Relaxed structures: amorphous Al50Hf39Sc11 oxynitride with 47% N

A learned potential made each cell by melting and quenching, and DFT then relaxed it at 0 K.

A cell of the glass, with its volume free (Al21Hf17N28O31Sc5), relaxed in r2SCAN+rVV10:
102
Lattice="10.7198 0 0 0 10.7198 0 0 0 10.7198" pbc="T T T"
Hf 9.288 7.775 0.024
Al 2.349 6.167 0.139
N 0.518 6.726 0.231
N 8.087 3.976 0.318
Hf 6.657 5.886 0.25
N 2.203 9.652 0.265
N 3.596 1.954 0.469
O 7.243 7.952 0.527
Al 0.499 10.481 0.507
N 5.266 4.227 0.887
Hf 1.738 2.927 1.014
N 6.549 1.376 1.231
Al 6.822 3.252 1.436
O 5.035 8.685 1.503
Al 4.727 1.178 1.72
O 3.071 6.726 1.673
N 0.034 4.339 1.802
Al 0.213 6.198 2.032
O 9.482 7.282 2.044
Hf 3.126 8.927 1.956
O 6.152 6.26 2.272
N 0.331 9.883 2.338
Hf 4.379 5.292 2.492
Al 7.708 0.693 2.619
N 7.985 9.659 2.555
N 9.34 1.559 2.654
Hf 6.623 8.228 2.716
O 1.64 1.794 2.824
O 3.991 10.612 2.759
O 2.725 4.058 2.901
Al 9.535 8.866 2.901
Al 0.193 0.818 3.048
Hf 9.402 3.424 3.113
O 4.652 2.138 3.298
N 7.431 3.729 3.258
O 0.993 6.259 3.595
Al 3.009 2.477 3.709
O 2.353 8.605 3.787
O 6.734 1.06 4.144
Al 6.089 2.797 4.163
O 5.288 4.499 4.195
O 7.637 7.224 4.177
O 5.364 8.725 4.345
Al 0.89 9.448 4.368
O 10.125 8.506 4.502
Hf 1.288 4.414 4.622
O 3.681 6.39 4.566
Sc 5.056 10.672 4.671
O 0.459 0.418 4.776
Al 2.053 7.115 4.812
Hf 7.238 5.525 4.856
N 10.271 3.315 5.158
N 2.709 3.016 5.429
Al 4.868 7.41 5.429
Al 10.33 1.536 5.845
O 3.301 0.198 5.968
O 5.812 2.767 5.961
O 1.399 8.618 5.951
Sc 4.405 4.395 6.084
N 1.365 5.788 6.058
N 8.793 5.721 6.319
N 5.906 6.174 6.337
Sc 10.101 7.447 6.255
O 8.91 0.798 6.564
O 6.077 10.504 6.563
Al 2.529 1.667 6.676
Al 2.786 9.387 6.743
Al 9.691 4.181 6.827
O 3.94 8.079 6.769
Hf 7.005 1.53 7.033
O 0.763 1.476 7.215
O 8.305 3.167 7.376
N 8.563 8.571 7.362
Al 6.873 9.42 7.709
N 3.629 4.762 7.927
Hf 7.602 6.695 7.877
Hf 1.632 5.505 8.082
O 0.297 7.241 8.081
Sc 9.43 10.213 8.171
O 2.216 9.895 8.305
O 2.854 2.039 8.441
N 0.094 4.024 8.413
Hf 4.606 6.647 8.396
N 6.173 8.076 8.629
O 7.559 0.082 8.788
Al 0.975 2.382 8.803
N 6.04 2.247 8.94
N 6.138 5.16 8.969
Hf 7.437 3.696 9.116
N 2.714 6.968 9.226
Hf 1.321 8.4 9.399
Hf 4.239 3.604 9.734
N 8.607 6.176 9.668
Hf 3.212 0.36 9.859
N 10.201 9.476 9.993
Al 6.373 0.81 10.096
N 5.038 10.295 10.069
N 2.327 4.376 10.411
Sc 10.053 4.759 10.45
N 0.786 1.542 10.464
O 4.938 6.863 10.451
Al 5.635 8.564 10.455

A cell of the glass, with its volume free (Al21Hf17N27O31Sc4), relaxed in r2SCAN+rVV10:
100
Lattice="10.6941 0 0 0 10.6941 0 0 0 10.6941" pbc="T T T"
Sc 9.169 1.106 0.083
Al 3.653 4.136 0.194
Al 9.355 4.506 0.363
N 2.657 8.759 0.425
N 2.093 3.259 0.613
O 5.625 7.845 0.725
N 3.904 0.887 0.759
N 5.221 3.442 0.865
O 7.732 4.327 1.015
N 10.675 5.573 1.225
Sc 4.829 9.717 1.197
N 8.52 7.825 1.501
Hf 2.148 1.474 1.701
Al 1.297 4.349 1.823
Al 5.072 1.795 2.044
O 2.794 5.332 1.967
Al 6.766 7.401 1.983
O 9.09 1.149 2.195
Al 6.281 4.271 2.179
Al 2.285 8.866 2.231
N 5.925 0.013 2.525
O 5.914 5.951 2.604
Hf 9.983 7.024 2.618
O 0.606 2.988 2.767
O 1.66 10.469 2.82
O 3.537 2.193 3.039
N 3.927 8.489 2.983
Hf 7.92 10.341 3.002
O 0.906 8.082 3.091
Hf 3.801 6.346 3.249
N 6.031 2.908 3.352
Al 9.876 2.217 3.497
O 6.885 8.347 3.551
Al 4.44 3.05 4.314
Hf 5.184 9.485 4.342
N 9.341 6.296 4.406
N 9.323 9.335 4.411
O 4.297 4.834 4.493
N 8.824 3.313 4.557
O 2.243 6.167 4.567
Hf 0.694 10.007 4.569
N 7.456 0.64 4.683
Al 7.18 2.476 4.674
N 10.5 1.118 4.933
O 4.705 0.464 5.212
Hf 8.063 7.865 5.27
Sc 0.507 6.584 5.44
Al 8.542 4.886 5.465
O 3.24 2.952 5.68
Al 2.727 4.763 5.673
O 3.928 8.172 5.69
O 2.244 10.659 5.845
Hf 8.792 0.105 6.035
O 6.316 8.679 5.99
N 7.161 6.056 6.182
Hf 10.55 2.747 6.344
N 6.252 2.768 6.294
N 0.91 4.721 6.304
N 0.712 8.536 6.347
Al 5.645 1.024 6.553
Al 2.715 1.512 6.635
Hf 5.235 6.842 6.571
Hf 2.547 8.948 6.964
N 3.879 5.299 7.057
O 8.695 9.011 7.12
N 9.02 4.186 7.26
O 9.82 6.661 7.281
O 7.012 0.337 7.443
O 9.327 1.495 7.397
N 1.299 2.121 7.625
Hf 4.825 3.561 7.649
N 4.268 1.438 7.749
Al 10.539 5.127 7.795
Al 10.194 8.284 7.799
Sc 7.747 2.588 7.944
Hf 7.726 5.841 8.236
O 2.896 7.404 8.32
O 5.732 7.255 8.395
Al 2.883 5.523 8.614
O 2.225 10.023 8.647
Hf 6.973 9.391 8.695
N 6.449 4.283 8.789
O 3.266 3.652 9.097
O 1.132 5.405 9.058
O 7.975 7.623 9.242
Hf 3.738 0.441 9.442
N 5.071 9.688 9.511
Hf 1.139 2.549 9.62
O 9.392 5.544 9.609
N 10.658 8.255 9.706
Hf 4.177 7.755 9.937
O 7.575 2.112 9.954
Al 1.284 9.588 10.137
O 3.742 5.802 10.201
Al 0.205 6.437 10.199
N 8.219 10.109 10.155
O 10.019 3.046 10.331
Al 6.636 3.496 10.436
Al 8.892 8.463 10.508
N 0.904 0.708 10.619

A cell of the glass, with its volume free (Al21Hf15N26O30Sc5), relaxed in r2SCAN+rVV10:
97
Lattice="10.5904 0 0 0 10.5904 0 0 0 10.5904" pbc="T T T"
Al 6.273 3.747 0.024
Al 0.32 0.56 0.109
Al 8.164 1.418 0.135
Sc 6.234 9.843 0.055
Al 1.704 3.36 0.336
N 1.104 9.485 0.345
O 10.552 4.04 0.433
N 9.959 7.242 0.36
Al 8.13 7.548 0.435
O 7.906 5.68 0.621
O 4.381 9.611 1.075
N 9.597 1.16 1.247
O 6.859 0.826 1.252
N 2.233 6.502 1.583
O 7.612 8.836 1.59
O 5.842 3.689 1.735
N 5.555 6.684 1.747
Hf 0.874 8.06 1.946
Sc 10.174 3.049 2.207
N 1.766 3.411 2.227
O 3.716 1.526 2.532
Hf 6.905 5.287 2.481
Hf 3.929 7.282 2.844
Hf 8.075 0.459 2.856
Al 2.011 5.111 2.877
N 8.67 4.237 2.953
Hf 3.969 10.142 3.046
Al 6.997 8.287 3.198
N 2.429 8.874 3.227
Hf 5.218 2.685 3.41
Al 2.419 2.331 3.568
N 10.347 7.656 3.551
O 7.6 6.713 3.785
N 5.337 8.816 3.772
O 9.305 1.838 3.881
N 6.731 1.543 4.065
O 0.685 5.129 4.051
N 3.214 5.93 4.109
N 7.982 9.523 4.222
Hf 9.412 5.721 4.253
Al 8.001 3.099 4.385
O 6.278 4.27 4.367
O 1.241 1.365 4.477
N 3.647 3.062 4.77
Al 9.524 8.677 4.834
O 3.928 0.292 4.92
Sc 1.423 6.973 5.072
Al 10.214 1.156 5.236
Hf 6.03 10.094 5.495
Sc 2.047 10.25 5.535
O 10.45 10.002 5.597
N 8.725 4.302 5.703
Hf 3.67 4.954 5.909
O 9.914 7.16 5.912
O 2.076 8.406 6.241
Al 3.873 1.971 6.276
Sc 6.724 4.994 6.388
N 9.221 1.542 6.718
N 5.415 1.037 6.829
N 2.086 5.757 6.833
N 4.985 6.204 6.943
O 7.467 9.298 6.851
N 4.786 8.926 6.951
N 2.594 0.923 7.162
O 7.738 6.509 7.201
O 4.075 3.471 7.382
Hf 9.163 3.465 7.476
Al 9.434 6.837 7.585
O 7.09 3.477 7.669
Hf 3.207 7.543 7.674
Hf 6.325 7.81 7.735
Al 4.087 10.418 7.762
Hf 9.002 10.397 7.788
O 0.701 3.175 7.888
Al 1.191 4.909 8.263
O 9.787 8.456 8.338
Al 1.366 1.602 8.373
Hf 6.267 1.747 8.474
N 9.926 5.334 8.543
O 2.844 9.391 8.724
O 10.567 0.524 8.919
Al 4.162 4.084 9.041
O 1.539 7.082 9.127
N 7.677 0.391 9.257
O 4.87 0.204 9.368
N 2.496 4.561 9.716
O 3.973 7.149 9.725
Al 0.326 8.235 9.707
O 5.06 2.725 9.787
O 5.503 5.1 9.789
N 6.731 7.919 9.786
O 7.777 3.013 10.165
N 1.879 1.607 10.262
Al 9.617 5.429 10.419
Al 2.555 6.301 10.371
Hf 3.003 10.376 10.396
Al 5.493 6.723 10.503

A cell of the glass, with its volume free (Al21Hf17N28O31Sc5), relaxed in r2SCAN+rVV10:
102
Lattice="10.772 0 0 0 10.772 0 0 0 10.772" pbc="T T T"
Al 3.914 3.165 0.34
Hf 9.742 9.989 0.496
Hf 4.345 6.148 0.632
N 9.346 5.594 0.697
O 6.489 6.77 0.739
O 8.612 8.106 0.687
O 2.801 1.752 0.909
O 5.367 1.99 0.881
N 7.753 10.702 1.057
N 0.297 8.493 1.16
Hf 1.282 5.264 1.321
N 4.878 9.124 1.365
N 3.12 4.432 1.453
N 2.491 7.078 1.509
Hf 6.904 8.816 1.585
Sc 3.989 0.296 1.701
Hf 9.033 3.764 1.789
Al 9.808 7.168 1.815
Hf 0.941 1.322 1.861
N 0.276 3.278 2.206
N 10.228 0.028 2.595
Al 6.565 6.182 2.591
O 2.27 10.585 2.599
Sc 6.114 2.637 2.723
Al 8.443 0.45 2.766
O 8.075 2.143 2.843
O 0.023 5.886 2.815
N 4.745 6.262 2.766
Hf 3.789 8.059 2.825
N 7.46 4.635 2.99
Hf 0.702 9.165 3.082
Al 3.669 4.813 3.188
N 7.159 7.764 3.246
O 5.102 0.941 3.435
N 9.9 7.996 3.683
O 4.751 3.561 3.77
Al 0.753 3.477 3.987
O 7.535 10.336 4.082
O 2.295 8.458 4.276
N 2.308 4.384 4.407
Al 10.281 6.285 4.459
O 4.771 9.13 4.453
Al 5.781 10.578 4.635
O 1.251 1.865 4.678
O 10.213 4.302 4.849
Al 7.672 4.859 4.797
Hf 8.235 8.43 4.83
Sc 3.425 2.6 5.007
O 8.701 6.306 5.427
Al 3.603 8.33 5.534
O 6.35 5.618 5.591
Al 2.104 5.583 5.812
N 3.648 6.531 5.823
O 0.645 6.56 5.761
O 7.909 3.526 6.027
N 5.773 0.458 6.345
Al 4.852 5.218 6.326
O 4.717 3.414 6.449
Al 9.632 3.784 6.436
Al 1.016 1.629 6.467
O 7.063 8.299 6.585
N 9.736 8.995 6.71
O 2.522 2.412 6.816
O 10.158 2.176 6.856
Hf 6.833 2.03 7.088
O 3.788 8.95 7.151
Hf 7.205 6.353 7.46
Hf 10.377 7.1 7.484
O 9.852 5.068 7.611
O 2.138 5.211 7.576
Al 4.824 10.301 7.655
O 1.001 0.458 7.87
Al 4.022 2.537 7.966
N 5.272 5.774 8.039
Sc 3.404 6.96 7.993
Hf 8.115 9.418 8.048
Al 0.247 9.621 7.995
O 3.808 0.776 8.342
N 7.92 0.96 8.448
N 1.102 8.037 8.52
N 5.862 2.658 8.747
N 8.524 7.518 8.75
Hf 9.904 1.448 9.047
Al 1.727 4.188 8.956
O 0.312 3.122 9.062
O 5.773 9.688 9.103
Al 5.977 4.47 9.195
N 7.635 5.168 9.195
N 9.743 10.082 9.241
N 3.08 3.077 9.457
Sc 9.567 4.518 9.648
Hf 2.252 1.028 9.713
N 3.788 7.454 9.922
O 1.084 5.387 10.123
Hf 7.032 1.556 10.28
Al 4.521 9.11 10.256
Al 8.038 6.611 10.401
Hf 1.864 8.241 10.512
N 2.921 10.032 10.48
N 8.658 2.73 10.654
N 0.36 0.867 10.758
O 5.207 4.44 10.769

A cell of the glass, with its volume free (Al22Hf17N28O31Sc4), relaxed in r2SCAN+rVV10:
102
Lattice="10.6326 0 0 0 10.6326 0 0 0 10.6326" pbc="T T T"
O 9.202 3.039 0.065
N 3.237 5.12 0.096
N 8.517 5.624 0.156
Al 8.846 7.445 0.261
Al 2.12 10.241 0.322
O 5.752 6.054 0.538
N 1.649 2.245 0.884
N 4.731 1.445 0.955
Sc 10.406 1.313 1.098
O 0.53 10.089 1.104
Hf 7.011 4.501 1.353
Hf 9.925 4.527 1.434
Hf 4.878 9.524 1.61
N 8.091 8.339 1.671
Al 7.951 10.159 1.67
Hf 4.089 5.863 1.781
O 2.295 6.932 1.817
N 2.958 10.209 2.001
Hf 3.032 1.599 2.226
Al 5.814 1.635 2.405
O 5.271 4.325 2.373
O 7.242 2.675 2.462
O 9.928 2.81 2.52
O 9.078 0.506 2.634
O 4.855 7.683 2.619
N 6.367 10.49 2.669
O 0.767 4.756 2.913
N 8.31 5.328 2.851
Sc 1.051 9.505 3.02
N 10.492 7.739 3.233
Al 8.571 2.051 3.549
Hf 8.554 7.454 3.475
O 1.331 1.624 3.61
Hf 1.357 6.567 3.634
N 4.513 2.08 3.778
Al 0.466 3.285 3.889
N 3.612 5.431 4.025
Al 4.949 3.908 4.083
Al 4.128 7.279 4.205
N 2.581 8.277 4.255
Al 6.749 10.245 4.456
Al 8.126 4.725 4.66
N 9.389 3.333 4.937
N 0.353 10.005 4.944
N 7.628 1.171 5.075
N 7.932 8.918 5.056
Al 1.236 0.981 5.269
Al 4.212 1.062 5.326
N 6.379 4.2 5.31
O 5.212 10.163 5.396
N 1.563 3.467 5.467
O 8.36 6.322 5.456
Al 2.595 4.972 5.559
O 5.277 7.182 5.599
N 1.379 6.405 5.847
Hf 9.144 10.532 5.811
O 2.717 0.421 5.932
Hf 1.566 8.655 5.966
Al 5.686 5.516 6.446
Al 4.953 8.75 6.457
O 0.067 1.284 6.648
O 4.624 2.264 6.556
Sc 6.755 2.372 6.568
Hf 10.566 3.312 6.728
Hf 8.015 7.75 6.929
N 3.861 4.98 7.004
N 3.336 8.437 7.188
Al 0.326 6.329 7.35
O 10.086 7.866 7.276
Al 3.32 3.146 7.433
Al 3.24 6.637 7.711
O 6.206 8.667 7.657
N 8.545 10.145 7.683
O 9.907 4.991 7.777
N 6.836 5.853 7.945
O 1.139 9.768 7.908
O 8.357 2.701 8.065
N 1.578 2.886 8.155
Al 1.228 1.036 8.402
O 1.671 6.426 8.505
O 5.859 1.127 8.617
Al 2.809 9.443 8.605
Hf 8.185 4.656 9.006
O 4.425 6.754 8.98
Hf 9.995 9.374 8.982
Hf 6.894 10.149 9.055
O 3.963 3.036 9.15
N 8.125 8.185 9.324
N 2.87 0.465 9.376
N 10.412 0.772 9.513
Al 8.87 1.727 9.522
Sc 4.895 4.795 9.478
Hf 6.192 7.409 9.664
Al 4.47 1.4 9.763
Hf 1.989 3.581 10.107
O 6.61 3.812 10.056
O 2.456 8.632 10.151
N 5.519 9.21 10.347
O 10.518 7.768 10.359
Hf 1.659 6.784 10.54
O 8.008 0.408 10.603
O 0.603 5.003 10.627

A cell of the glass, with its volume free (Al21Hf17N28O31Sc5), relaxed in r2SCAN+rVV10:
102
Lattice="10.6109 0 0 0 10.6109 0 0 0 10.6109" pbc="T T T"
O 8.69 8.208 0.129
O 0.694 8.338 0.16
O 7.139 1.47 0.266
Al 9.542 4.949 0.283
N 3.592 9.081 0.287
Al 1.906 9.687 0.32
O 9.204 3.211 0.475
N 0.698 5.269 0.575
Hf 7.132 3.426 0.657
Al 4.059 7.305 0.854
O 9.341 0.286 1.191
Al 1.254 6.876 1.182
O 0.928 2.287 1.335
O 8.127 5.394 1.321
N 4.245 1.398 1.352
N 5.486 4.29 1.564
N 5.887 7.472 1.568
Hf 9.765 8.981 1.624
Al 7.746 0.723 1.727
Hf 4.852 10.127 1.652
Al 1.063 3.996 1.928
O 1.181 10.046 1.948
Al 6.46 5.761 2.079
N 2.773 7.028 2.154
O 2.735 4.203 2.401
O 0.162 7.383 2.487
Al 1.138 1.103 2.657
O 6.742 10.266 2.754
O 7.658 2.053 2.865
Hf 4.139 2.81 2.99
O 8.461 8.255 2.98
N 10.322 4.424 3.169
Hf 9.256 6.282 3.333
N 3.997 9.451 3.427
Sc 2.042 8.567 3.543
N 2.5 1.603 3.72
O 7.242 5.988 3.685
Hf 6.483 8.221 3.713
Hf 3.352 5.807 3.783
N 10.393 1.207 3.856
Hf 9.266 2.825 4.064
O 4.823 4.449 4.171
Al 3.644 0.337 4.428
O 5.047 7.031 4.419
N 4.976 1.602 4.632
Hf 6.866 0.943 4.665
Al 0.432 4.809 4.941
O 0.477 8.992 4.863
N 2.198 4.507 4.956
Al 10.255 10.494 5.134
N 10.005 6.296 5.202
N 2.514 7.327 5.162
O 7.599 2.771 5.268
O 6.034 9.55 5.35
Sc 1.418 2.18 5.473
Sc 5.974 5.315 5.583
O 7.407 7.599 5.749
N 8.532 10.544 5.702
N 10.296 3.397 5.812
Hf 4.208 8.323 5.99
N 3.281 10.492 6.197
Al 8.62 6.492 6.388
Hf 0.867 7.449 6.472
Al 7.489 9.251 6.459
N 0.397 0.72 6.646
Hf 3.062 4.691 6.733
Hf 4.486 1.624 6.827
O 5.363 3.534 6.762
N 4.577 6.144 6.845
O 6.476 1.222 7.008
O 2.739 2.659 7.046
Al 7.142 3.04 7
N 7.802 4.947 7.003
Al 9.274 0.644 7.427
O 9.481 7.549 7.471
N 1.369 5.484 7.628
Hf 9.844 3.882 7.747
Hf 1.871 10.557 7.755
N 4.565 8.57 7.973
N 1.219 8.73 8.012
N 8.591 2.254 8.149
O 7.922 9.834 8.115
Al 4.797 6.856 8.532
Al 7.347 5.35 8.777
N 4.53 0.838 8.888
Sc 9.948 8.676 8.996
O 10.081 0.123 9.104
Hf 6.729 0.653 9.067
O 0.569 3.17 9.15
O 6.57 6.887 9.237
O 9.072 5.268 9.261
Al 4.572 9.604 9.399
N 6.342 4.025 9.547
Sc 1.918 4.821 9.53
O 1.913 0.638 9.977
O 3.37 3.394 9.974
N 3.871 6.104 10.011
Al 3.532 1.652 10.266
Hf 10.393 1.749 10.28
Al 4.721 4.497 10.428
N 6.184 9.709 10.364
Al 6.898 8.044 10.61
